Relaxed structures: amorphous SiO2/HfO2 with an oxide layer of 75% Pa and 25% Li

Each slab has the added oxide between SiO2 below and HfO2 above. Learned potentials melted, quenched and relaxed it. DFT then relaxed only its middle, for up to 12 steps.

A slab (Hf24Li2O112Pa6Si24), relaxed in r2SCAN:
168
Lattice="10.5 0 0 0 10.5 0 0 0 29" pbc="T T F"
O 7.487 4.775 5.159
O 4.785 4.361 5.268
O 6.222 2.207 5.431
O 2.153 3.563 5.628
O 9.976 4.324 5.592
O 9.567 6.902 5.624
Si 6.265 3.812 5.717
O 1.538 8.068 5.844
O 0.274 1.742 5.918
Si 8.825 5.439 5.922
O 9.984 9.557 6.013
O 6.051 10.086 5.991
O 8.296 1.01 6.085
Si 0.625 3.317 6.162
Si 3.409 4.463 6.151
O 2.889 5.972 6.173
O 4.306 8.141 6.248
Si 6.728 1.001 6.415
Si 10.488 8.053 6.362
Si 9.77 0.587 6.505
Si 2.859 7.511 6.613
Si 5.507 8.925 6.994
O 6.395 3.799 7.338
O 8.242 5.737 7.408
O 6.797 7.999 7.432
O 0.604 3.731 7.717
O 3.838 4.085 7.685
O 6.477 1.127 8.043
O 0.049 7.833 8.014
O 9.853 0.628 8.112
Si 7.15 6.618 8.225
O 2.609 7.785 8.196
Si 5.287 4.387 8.347
O 4.895 9.647 8.313
O 5.663 5.964 8.413
O 1.5 5.729 8.816
Si 1.273 7.288 8.944
Si 5.378 0.469 9.075
Si 1.017 4.277 9.142
O 4.044 1.357 9.279
Si 10.479 0.705 9.592
O 2.222 3.362 9.607
O 5.303 3.802 9.837
O 7.624 6.869 9.768
O 1.569 0.935 9.966
O 9.598 1.93 10.194
Si 2.837 1.993 10.152
O 10.369 4.374 10.289
O 10.008 9.826 10.265
O 6.08 0.096 10.512
O 1.139 7.549 10.514
Li 7.953 1.479 11.22
Si 9.964 3.141 11.245
Si 4.54 3.993 11.272
O 3.753 5.446 11.344
Si 7.24 7.279 11.307
O 3.592 2.67 11.467
O 5.585 7.459 11.459
O 8.119 8.636 11.597
Si 9.491 9.472 11.756
Si 5.657 0.357 12.104
O 8.61 3.236 12.094
Si 1.229 7.482 12.13
O 4.026 0.206 12.172
O 0.642 2.607 12.206
Si 4.305 6.721 12.199
O 6.433 1.726 12.352
O 5.661 4.186 12.379
O 2.915 7.688 12.425
O 9.16 0.366 12.507
O 7.764 6.273 12.458
O 0.315 8.822 12.509
O 0.473 6.381 13.011
Hf 7.074 3.335 13.415
O 6.013 9.963 13.443
Hf 0.003 1.409 13.655
O 4.826 6.37 13.682
Pa 3.471 9.897 14.07
O 1.338 0.085 14.151
Pa 8.975 6.4 14.287
O 8.532 4.497 14.423
O 8.899 8.464 14.49
O 7.24 1.923 14.993
O 5.835 4.168 15.042
Si 5.435 5.781 15.072
O 0.162 2.691 15.161
O 2.198 8.448 15.206
O 9.469 0.343 15.258
O 3.591 1.107 15.261
Hf 0.222 9.077 15.429
O 6.848 6.507 15.509
O 4.784 9.051 15.498
Pa 7.058 10.2 15.558
O 4.298 6.141 16.148
O 10.366 7.124 16.152
Hf 6.512 3.003 16.671
Hf 3.53 7.892 16.728
O 5.833 0.908 16.892
Pa 10.081 1.832 16.893
O 7.265 8.733 16.858
Hf 3.668 1.288 17.225
O 8.484 3.405 17.157
O 0.492 9.926 17.195
O 4.653 3.065 17.536
O 3.328 9.858 17.634
O 8.449 0.643 17.657
O 1.712 1.886 17.68
O 1.239 4.679 17.778
O 6.317 4.812 17.799
Hf 6.785 6.838 17.759
O 1.99 7.532 18.023
O 8.668 6.059 18.117
Hf 0.204 6.398 18.054
O 4.905 7.691 18.192
O 9.828 2.534 19.138
Hf 8.434 4.242 19.142
Pa 1.415 9.348 19.165
O 7.031 2.591 19.251
Pa 1.76 3.482 19.366
Hf 5.158 3.822 19.435
O 10.436 7.888 19.407
O 6.929 7.811 19.533
Hf 8.388 1.042 19.564
O 3.488 2.333 19.554
Hf 5.347 9.047 19.614
O 3.425 4.877 19.906
O 10.318 5.024 19.905
O 10.258 0.053 20.002
O 6.733 10.447 20.007
O 6.792 5.014 20.116
O 3.392 9.872 20.081
Li 8.663 7.73 20.231
O 1.583 3.742 21.657
O 5.086 3.739 21.655
O 8.581 3.741 21.654
O 1.588 8.992 21.661
O 5.081 8.99 21.654
O 8.582 8.989 21.657
O 5.084 6.267 21.849
O 1.583 1.019 21.853
O 5.081 1.018 21.854
O 8.583 1.016 21.851
O 1.584 6.27 21.851
O 8.584 6.269 21.852
Hf 3.333 5.155 22.137
Hf 6.832 5.155 22.138
Hf 10.333 5.157 22.139
Hf 3.332 10.405 22.143
Hf 6.831 10.405 22.139
Hf 10.333 10.406 22.142
Hf 1.583 2.492 23.241
Hf 5.083 2.493 23.242
Hf 8.582 2.493 23.239
Hf 1.585 7.741 23.243
Hf 5.084 7.742 23.239
Hf 8.584 7.742 23.242
O 3.334 3.787 23.613
O 6.833 3.789 23.615
O 10.33 3.789 23.613
O 3.336 9.037 23.619
O 6.83 9.038 23.614
O 10.332 9.038 23.617
O 3.331 1.346 23.668
O 6.833 1.347 23.664
O 10.332 1.347 23.666
O 3.335 6.594 23.664
O 6.834 6.596 23.663
O 10.334 6.596 23.666

A slab (Hf24Li2O112Pa6Si24), relaxed in r2SCAN:
168
Lattice="10.5 0 0 0 10.5 0 0 0 29" pbc="T T F"
O 8.751 1.072 5.197
O 0.899 1.515 5.313
O 9.747 3.645 5.404
O 7.981 8.925 5.474
O 6.188 0.344 5.674
O 3.649 1.097 5.728
O 9.071 6.394 5.681
Si 9.928 2.061 5.784
Si 7.746 10.481 5.914
O 7.373 4.471 6.053
Si 8.949 4.845 6.186
Si 2.13 1.106 6.312
Si 8.864 7.868 6.356
O 10.311 8.581 6.435
Si 5.07 1.144 6.527
O 5.533 2.681 6.693
O 1.906 10.106 6.888
Si 6.373 3.944 7.203
O 9.815 1.931 7.413
O 2.064 2.247 7.445
O 8.029 0.079 7.52
O 5.334 5.141 7.544
Si 0.784 9.171 7.572
O 9.45 4.824 7.743
O 8.181 7.773 7.841
O 4.922 0.519 8.027
O 1.421 7.861 8.257
Si 9.256 0.728 8.352
O 7.304 3.575 8.497
O 10.433 10.126 8.584
O 3.167 4.187 8.694
Si 4.35 5.271 8.813
Si 2.384 2.801 8.909
O 3.718 6.763 8.892
Si 8.499 4.559 9.064
Si 7.816 7.541 9.358
Si 4.682 1.041 9.545
Si 2.326 7.411 9.532
O 7.872 5.952 9.624
O 3.178 1.611 9.664
O 1.045 3.017 9.745
O 6.365 8.16 9.733
O 8.756 0.803 9.89
O 5.631 2.25 10.043
O 8.906 8.449 10.11
O 1.59 6.145 10.244
O 9.263 3.937 10.336
O 4.959 4.85 10.306
O 4.87 10.244 10.479
O 2.339 8.539 10.736
Si 8.792 9.915 10.793
Si 0.144 3.406 10.998
Si 5.964 9.173 10.955
Si 5.421 3.445 11.163
O 7.322 9.928 11.505
O 10.159 9.859 11.661
Si 1.536 5.938 11.848
Li 4.828 6.217 11.885
O 10.427 2.142 11.963
O 0.81 4.513 11.986
O 4.142 2.839 12.086
O 6.607 3.884 12.058
O 5.413 8.246 12.146
O 2.435 0.721 12.38
O 0.5 7.122 12.453
O 2.939 6.175 12.576
Pa 1.455 9.434 12.588
O 8.323 7.516 12.733
Si 3.686 1.588 13.003
Li 8.064 4.218 12.977
O 4.82 0.461 13.389
Si 9.678 7.083 13.456
Si 10.22 1.892 13.556
O 8.614 2.325 13.713
O 5.44 6.214 13.815
Hf 6.636 7.947 13.751
O 0.005 0.326 13.992
O 9.535 5.584 14.041
O 3.231 1.971 14.522
O 0.55 2.905 14.497
O 2.312 8.662 14.453
O 7.299 9.712 14.621
O 10.086 8.118 14.688
Pa 3.668 6.315 14.842
O 1.873 5.268 15.039
Si 7.971 2.4 15.205
O 6.38 2.014 15.323
O 5.213 8.321 15.327
O 7.655 7.047 15.386
Pa 4.966 0.181 15.481
O 4.129 4.2 15.547
Hf 9.127 9.943 15.528
Hf 2.12 3.32 15.587
O 7.883 3.976 15.654
O 8.773 1.341 16.092
Pa 9.329 5.847 16.2
Hf 1.754 8.683 16.508
O 0.317 10.165 16.713
Pa 5.775 3.738 16.794
O 2.904 7.04 16.766
Hf 6.58 7.885 16.948
O 3.324 9.866 16.875
O 5.299 6.076 17.008
O 1.838 1.922 17.065
O 5.922 10.035 17.15
O 4.522 1.877 17.192
O 8.304 9.119 17.223
O 10.133 4.382 17.373
O 0.272 7.203 17.433
O 7.875 6.332 17.737
O 2.368 4.445 17.797
O 7.224 3.583 18.305
Hf 0.767 0.675 18.468
Hf 3.135 2.587 18.519
Hf 3.878 5.948 18.534
O 4.605 3.981 18.611
O 1.47 9.229 18.699
O 6.361 8.447 18.939
O 3.859 7.904 19.013
Pa 4.462 9.776 18.978
Hf 0.719 4.542 19.078
Hf 7.925 9.746 19.212
O 1.109 2.679 19.3
Hf 7.57 5.178 19.342
O 9.49 0.63 19.436
Hf 0.443 7.716 19.397
O 2.725 0.81 19.541
O 6.031 0.467 19.731
O 5.803 5.913 19.748
O 2.018 6.109 19.689
O 9.584 5.722 19.758
O 9.207 8.386 19.771
O 0.659 4.585 21.396
O 4.151 4.578 21.393
O 7.652 4.579 21.391
O 0.651 9.835 21.391
O 4.152 9.83 21.389
O 7.656 9.828 21.389
O 0.654 1.863 21.582
O 4.154 1.855 21.585
O 7.656 1.855 21.585
O 0.656 7.111 21.585
O 4.154 7.104 21.587
O 7.655 7.105 21.586
Hf 2.402 0.744 21.871
Hf 5.903 0.742 21.872
Hf 9.406 0.743 21.874
Hf 2.404 5.992 21.88
Hf 5.904 5.991 21.876
Hf 9.406 5.994 21.875
Hf 0.655 3.328 22.977
Hf 4.153 3.327 22.976
Hf 7.655 3.326 22.974
Hf 0.655 8.581 22.975
Hf 4.155 8.578 22.973
Hf 7.656 8.578 22.974
O 5.902 4.62 23.349
O 9.402 4.62 23.346
O 2.403 9.873 23.343
O 5.904 9.871 23.345
O 9.402 9.871 23.349
O 2.402 2.179 23.4
O 5.905 2.179 23.399
O 9.406 2.179 23.402
O 2.404 4.622 23.356
O 2.404 7.432 23.403
O 5.905 7.43 23.399
O 9.406 7.429 23.402

A slab (Hf24Li2O112Pa6Si24), relaxed in r2SCAN:
168
Lattice="10.5 0 0 0 10.5 0 0 0 30" pbc="T T F"
O 8.5 3.417 5.317
O 6.526 1.433 5.835
Si 7.221 2.867 6.237
O 3.839 0.305 6.405
O 5.876 3.805 6.45
Si 9.366 3.855 6.707
Si 5.399 0.698 6.802
O 0.466 3.497 6.926
O 9.153 5.465 6.859
O 6.089 9.77 7.069
O 1.533 9.385 7.256
O 3.312 3.668 7.55
Si 2.679 0.043 7.553
O 8.234 2.994 7.589
O 7.688 7.738 7.647
O 1.906 1.447 7.785
Si 4.943 3.433 7.76
Si 1.785 3.06 7.852
O 5.182 1.82 7.992
Si 8.811 6.591 7.98
O 10.291 7.312 8.172
Si 6.584 8.789 8.237
Si 1.046 8.331 8.435
O 5.672 4.279 8.94
O 2.461 7.602 8.878
O 5.242 8.067 8.859
O 3.459 9.999 8.899
O 8.081 5.749 9.177
O 1.367 3.552 9.348
O 7.314 9.8 9.286
Si 3.756 8.474 9.431
O 0.505 9.265 9.649
Si 7.023 4.612 9.792
O 7.294 3.032 10.21
O 9.444 0.416 10.275
Si 8.062 10.258 10.636
Si 0.571 0.249 10.759
O 4.76 1.713 10.849
O 2.301 0.427 10.925
Si 0.79 3.42 10.855
O 3.607 8.284 11.012
O 0.46 1.908 11.143
Si 6.329 2.117 11.178
O 6.623 5.314 11.211
O 10.079 4.46 11.265
O 7.038 0.715 11.416
Li 1.435 8.2 11.638
Si 3.572 0.985 11.756
O 1.926 4.031 11.829
O 8.385 9.172 11.887
O 4.369 4.556 12.147
O 0.406 9.9 12.21
O 0.905 6.585 12.424
Si 5.945 4.556 12.475
Si 10.182 5.531 12.496
Si 4.118 8.626 12.527
O 6.344 2.979 12.569
O 4.195 10.239 12.612
O 8.761 6.254 12.683
O 5.58 7.983 12.713
Si 3.148 3.722 12.794
O 3.283 2.123 12.91
Si 9.505 9.828 13.008
O 2.998 7.94 13.465
O 8.925 0.707 13.588
Pa 7.43 7.587 13.628
O 6.313 5.293 13.86
O 0.046 4.845 13.977
O 2.95 4.484 14.231
Hf 1.979 6.404 14.241
O 9.481 8.695 14.152
O 7.054 9.45 14.74
Hf 7.715 0.922 15.148
O 7.421 2.905 15.211
O 0.605 7.181 15.367
O 10.144 2.777 15.492
Si 10.307 4.396 15.537
O 0.653 0.311 15.574
O 7.145 6.976 15.597
O 2.242 2.302 16.036
Pa 6.755 4.618 16.011
O 3.144 6.551 15.96
Si 0.718 1.786 16.188
O 1.216 4.761 16.254
O 9.028 5.068 16.288
Pa 0.161 8.894 16.375
O 6.054 0.485 16.469
O 5.079 3.113 16.536
O 4.93 8.514 16.514
Pa 3.243 4.083 16.592
O 8.741 0.265 16.68
Hf 6.853 8.835 16.717
O 2.257 8.88 16.767
O 5.222 5.614 16.898
Si 3.511 7.859 16.862
O 8.821 8.098 17.09
O 0.37 1.832 17.816
Pa 5.343 1.133 18.313
O 7.276 2.127 18.441
O 3.348 2.316 18.423
O 7.1 4.827 18.526
Pa 9.025 6.279 18.475
O 0.317 7.404 18.469
O 3.692 7.449 18.459
O 6.835 7.434 18.482
O 10.489 4.805 18.627
O 0.176 10.033 18.636
O 7.114 9.992 18.565
O 3.526 4.881 18.685
O 3.587 10.258 18.686
Hf 8.872 0.747 18.759
Hf 1.878 0.86 18.954
Hf 5.296 6.109 18.968
Li 1.883 6.224 19.24
O 9.081 2.336 20.058
O 5.344 2.419 20.066
Hf 7.217 3.489 20.085
Hf 3.484 3.542 20.179
Hf 0.118 3.678 20.226
O 8.877 7.619 20.195
Hf 0.234 8.648 20.182
Hf 7.02 8.748 20.197
Hf 3.626 8.774 20.179
O 1.702 2.331 20.289
O 5.288 7.557 20.453
O 1.946 7.693 20.47
O 8.789 10.16 20.535
O 5.381 4.846 20.585
O 8.802 4.856 20.61
O 5.408 10.114 20.583
O 1.838 10.19 20.619
O 1.854 4.827 20.684
O 0.104 3.736 22.281
O 3.601 3.728 22.282
O 7.098 3.732 22.285
O 0.102 8.986 22.282
O 3.603 8.98 22.273
O 7.102 8.984 22.278
O 0.104 1.012 22.468
O 3.604 1.007 22.476
O 7.104 1.011 22.471
O 0.101 6.263 22.479
O 3.602 6.254 22.47
O 7.104 6.259 22.472
Hf 1.849 5.144 22.764
Hf 5.352 5.139 22.764
Hf 8.853 5.146 22.766
Hf 1.853 10.394 22.76
Hf 5.354 10.393 22.76
Hf 8.854 10.395 22.76
Hf 0.104 2.479 23.862
Hf 3.603 2.477 23.867
Hf 7.104 2.477 23.866
Hf 0.103 7.733 23.867
Hf 3.603 7.727 23.857
Hf 7.103 7.73 23.861
O 1.849 3.771 24.239
O 5.348 3.772 24.242
O 8.855 3.771 24.236
O 1.855 9.023 24.233
O 5.352 9.022 24.232
O 8.852 9.024 24.234
O 1.851 1.329 24.289
O 5.356 1.33 24.288
O 8.854 1.329 24.288
O 1.855 6.582 24.29
O 5.353 6.581 24.284
O 8.851 6.583 24.295

A slab (Hf24Li2O112Pa6Si24), relaxed in r2SCAN:
168
Lattice="10.5 0 0 0 10.5 0 0 0 29" pbc="T T F"
O 1.021 2.878 5.29
O 8.848 3.365 5.27
O 9.662 0.844 5.421
O 8.934 8.699 5.418
O 3.728 3.622 5.456
O 1.872 5.429 5.477
O 8.555 5.945 5.5
O 5.6 1.878 5.758
Si 10.038 2.383 5.81
O 6.349 4.383 5.752
Si 2.183 3.877 5.886
Si 7.954 4.515 6.016
O 3.03 7.819 6.104
Si 5.149 3.364 6.204
Si 9.135 7.288 6.219
Si 8.817 10.15 6.152
O 4.617 9.996 6.273
O 7.244 10.468 6.269
Si 1.817 6.752 6.432
O 0.26 7.228 6.397
Si 5.798 0.552 6.649
Si 4.233 8.568 6.939
O 5.679 7.827 7.134
O 10.024 2.492 7.438
O 2.139 3.711 7.507
O 8.171 4.303 7.632
O 8.223 7.359 7.578
O 9.385 9.998 7.654
O 4.959 3.397 7.832
O 2.187 6.271 7.944
O 5.723 0.973 8.231
Si 6.803 7.678 8.303
Si 9.48 3.697 8.38
O 0.044 4.913 8.483
Si 1.66 4.864 8.539
O 3.749 8.803 8.453
O 1.15 9.013 8.451
Si 10.202 9.527 8.935
Si 5.283 2.332 9.019
O 6.291 6.479 9.283
O 7.055 8.89 9.402
Si 2.474 9.074 9.395
O 9.173 3.001 9.797
O 9.528 8.306 9.801
O 3.972 2.169 9.907
O 10.296 0.239 9.992
O 2.633 0.014 10.07
O 6.389 2.802 10.103
O 2.143 4.809 10.067
O 1.539 2.379 10.605
O 2.188 8.076 10.624
Si 8.142 8.591 10.6
Si 2.851 1.42 10.784
Si 6.192 6.514 10.899
Si 1.571 3.868 11.247
Si 9.388 2.992 11.394
O 6.093 5.03 11.44
O 7.59 7.283 11.432
O 4.953 7.375 11.483
Si 9.981 0.035 11.57
Si 6.444 3.463 11.595
O 8.509 9.782 11.649
O 0.013 4.138 11.681
O 9.849 1.569 12.126
O 7.992 3.351 12.091
Si 1.656 8.305 12.147
O 0.632 9.608 12.262
O 3.118 1.37 12.352
O 2.419 4.051 12.593
O 1.027 6.923 12.632
O 5.532 2.802 12.739
Si 4.322 7.488 12.985
O 3.051 8.55 13.021
Li 8.36 6.766 13.359
O 3.995 6.06 13.654
Hf 3.606 2.762 13.758
O 5.394 8.174 14.016
O 7.22 5.418 14.162
Li 9.793 2.199 14.256
Pa 1.11 5.477 14.299
O 10.054 4.035 14.512
O 4.468 1.094 14.628
O 8.184 1.364 14.554
O 9.822 6.549 14.669
Pa 6.482 2.068 15.031
O 4.966 3.67 15.113
O 2.284 3.456 15.206
Pa 5.606 5.872 15.334
Pa 4.324 9.54 15.513
O 1.871 6.694 15.749
Hf 8.848 5.192 15.762
O 2.525 10.192 15.873
O 6.27 10.385 15.947
O 7.518 3.67 16.116
O 7.429 6.762 16.205
O 4.353 7.237 16.291
O 0.337 4.74 16.96
Pa 1.969 3.424 17.424
O 0.797 1.603 17.547
O 6.086 1.913 17.607
Hf 2.401 7.208 17.624
O 3.384 1.713 17.714
O 5.986 5.229 17.749
O 1.059 8.782 17.726
O 8.619 1.781 17.831
O 3.157 5.222 17.797
O 3.596 9.01 17.766
O 8.58 5.245 17.902
O 6.203 8.658 17.881
O 8.743 8.669 17.85
Pa 7.396 10.458 17.895
Hf 2.099 0.02 18.036
Hf 7.294 3.507 18.196
Hf 7.352 6.984 18.231
O 0.762 6.759 19.034
Hf 10.175 8.626 19.246
Hf 10.041 1.717 19.285
Hf 4.688 1.818 19.292
O 0.695 3.485 19.315
Hf 4.619 5.227 19.306
Hf 10.077 5.18 19.278
Hf 4.812 8.733 19.387
O 5.89 0.08 19.457
O 0.649 10.486 19.518
O 5.884 3.509 19.623
O 3.408 7.087 19.624
O 8.645 0.004 19.731
O 3.393 3.477 19.73
O 5.909 6.934 19.664
O 3.36 0.039 19.765
O 8.664 3.471 19.768
O 8.768 6.969 19.782
O 4.56 1.749 21.426
O 9.807 1.746 21.406
O 4.558 5.247 21.425
O 9.808 5.241 21.41
O 4.561 8.743 21.424
O 9.808 8.747 21.408
O 2.032 1.745 21.613
O 7.279 1.742 21.61
O 2.034 5.242 21.616
O 7.279 5.244 21.603
O 2.035 8.746 21.615
O 7.28 8.742 21.6
Hf 3.15 3.493 21.911
Hf 8.397 3.494 21.888
Hf 3.151 6.995 21.908
Hf 8.399 6.993 21.888
Hf 3.149 10.496 21.907
Hf 8.396 10.493 21.887
Hf 0.556 1.743 22.996
Hf 5.815 1.741 23.007
Hf 0.56 5.24 22.998
Hf 5.816 5.243 23.005
Hf 0.559 8.744 22.995
Hf 5.817 8.74 23.003
O 1.707 3.49 23.432
O 4.521 3.497 23.384
O 6.964 3.494 23.421
O 9.765 3.492 23.363
O 1.706 6.993 23.425
O 4.52 6.994 23.384
O 6.964 6.993 23.419
O 9.766 6.994 23.362
O 1.705 10.493 23.428
O 4.52 10.496 23.379
O 6.963 10.487 23.421
O 9.764 10.499 23.361

A slab (Hf24Li2O112Pa6Si24), relaxed in r2SCAN:
168
Lattice="10.5 0 0 0 10.5 0 0 0 29" pbc="T T F"
O 0.013 8.662 5.045
O 0.058 4.29 5.053
O 8.322 10.027 5.124
O 9.067 2.102 5.161
O 1.52 6.485 5.295
O 8.272 7.332 5.319
O 6.614 1.457 5.442
O 2.605 4.09 5.418
O 2.578 8.879 5.385
O 8.034 4.657 5.515
Si 9.26 3.594 5.722
Si 9.034 8.709 5.694
Si 8.101 0.973 5.797
Si 1.323 4.971 5.792
Si 1.286 8.006 5.773
O 4.821 10.1 5.808
O 4.25 2.17 5.902
O 4.728 7.453 5.939
O 4.949 4.838 6.24
Si 3.943 8.838 6.235
Si 5.319 1.043 6.298
Si 3.852 3.66 6.33
Si 8.076 6.075 6.322
Si 5.199 6.271 6.945
O 6.773 6.34 7.206
O 9.481 3.463 7.339
O 9.126 8.83 7.319
O 8.233 0.871 7.42
O 1.112 4.947 7.42
O 9.29 6.03 7.404
O 1.049 8.034 7.386
O 3.565 8.89 7.814
O 5.707 0.946 7.888
O 3.523 3.583 7.89
Si 10.117 4.784 8.043
Si 10.39 8.672 8.321
O 4.507 6.543 8.392
Si 7.152 0.854 8.639
O 1.491 1.993 8.667
O 0.319 10.133 8.845
Si 2.616 3.128 9.107
Si 3.944 7.891 9.076
O 7.129 2.151 9.616
O 9.987 4.645 9.622
O 9.998 7.712 9.564
O 7.194 10.046 9.55
Si 0.788 0.911 9.684
O 1.994 4.5 9.709
O 2.683 7.198 9.848
O 4.983 8.66 10.131
O 3.663 2.7 10.27
O 10.021 1.599 10.432
O 7.511 7.718 10.488
Si 2.446 5.777 10.589
Si 6.56 9.008 10.634
O 1.918 0.51 10.763
Si 9.065 7.566 10.91
Si 6.592 2.318 11.135
Si 10.215 5.007 11.178
O 5.807 3.71 11.395
O 3.736 5.246 11.401
Si 4.173 3.662 11.526
O 1.089 5.894 11.533
O 9.064 6.052 11.536
O 5.579 1.191 11.745
Si 9.585 2.106 11.914
O 9.759 8.502 12.023
O 2.466 8.575 11.958
O 7.943 2.16 12.052
O 10.137 3.665 12.09
O 6.776 9.526 12.149
Pa 3.361 -0.001 12.195
O 3.472 2.967 12.77
O 10.063 1.111 13.043
Pa 0.962 8.114 13.318
O 4.579 9.444 13.473
O 1.857 10.314 13.662
Pa 6.471 0.469 13.82
O 4.347 1.168 14.253
O 1.361 2.454 14.295
O 6.778 2.63 14.64
O 2.309 4.911 14.551
O 0.053 6.548 14.593
O 2.747 7.685 14.633
O 4.762 4.349 14.735
Hf 3.284 2.761 14.81
Hf 0.265 0.822 14.887
O 8.421 0.391 15.013
O 0.074 9.212 14.975
Pa 0.488 4.293 15.286
Hf 3.808 6.058 15.424
Si 5.98 3.676 15.59
O 9.711 2.791 15.663
Pa 3.614 9.475 15.695
O 5.931 10.258 15.741
Li 8.11 2.119 15.788
O 5.099 7.517 15.838
O 8.085 8.018 15.866
O 2.311 0.516 16.053
O 6.747 4.915 16.265
O 5.114 2.711 16.59
O 2.135 3.25 16.562
Pa 10.138 7.642 16.608
Hf 7.835 9.994 16.767
O 1.726 8.261 16.933
O 0.169 5.518 17.037
Hf 6.792 6.847 17.023
O 3.687 5.508 17.255
O 7.628 1.477 17.593
O 0.122 1.265 17.713
O 9.473 9.353 17.685
O 6.735 8.779 17.857
O 3.925 9.104 17.894
O 8.527 6.473 17.982
Hf 1.798 2.265 18.211
Hf 5.471 1.844 18.423
O 3.604 1.422 18.61
O 0.127 3.578 18.709
Hf 9.177 2.151 18.773
O 5.636 6.747 18.758
Hf 2.179 8.373 18.842
Hf 4.268 5.198 19.133
Hf 9.829 5.431 19.154
O 0.466 7.26 19.167
O 5.569 3.54 19.34
Hf 5.37 8.795 19.258
O 6.157 0.193 19.524
O 2.713 3.84 19.488
Li 10.07 9.221 19.492
O 1.489 10.056 19.498
O 8.265 3.84 19.695
O 3.071 6.748 19.881
O 8.839 1.183 20.488
O 0.906 1.79 20.709
O 3.836 9.301 20.701
O 0.599 5.072 20.889
O 8.841 6.089 20.939
O 9.013 8.919 20.995
O 5.424 5.303 21.055
O 6.329 8.677 21.136
Hf 2.218 0.126 21.336
Hf 1.932 3.472 21.301
Hf 6.916 3.784 21.322
Hf 7.358 0.023 21.404
O 6.221 1.863 21.477
Hf 1.824 6.733 21.558
O 1.366 8.702 21.672
O 3.245 2.022 21.828
Hf 7.496 7.206 22.084
Hf 9.915 1.708 22.246
O 2.86 4.928 22.307
O 8.549 3.203 22.368
Hf 9.704 5.016 22.464
Hf 4.704 8.843 22.539
Hf 10.088 8.986 22.705
O 7.426 5.279 22.77
O 3.407 7.256 22.765
O 8.738 0.164 22.912
O 0.736 0.258 22.857
Hf 4.831 1.613 22.909
O 0.512 3.396 22.889
Hf 4.714 5.516 22.87
O 0.287 6.676 22.95
O 6.022 10.424 23.03
O 3.509 10.405 23.069
O 5.792 7.229 23.303
O 5.161 3.563 23.384
O 8.555 7.964 23.477
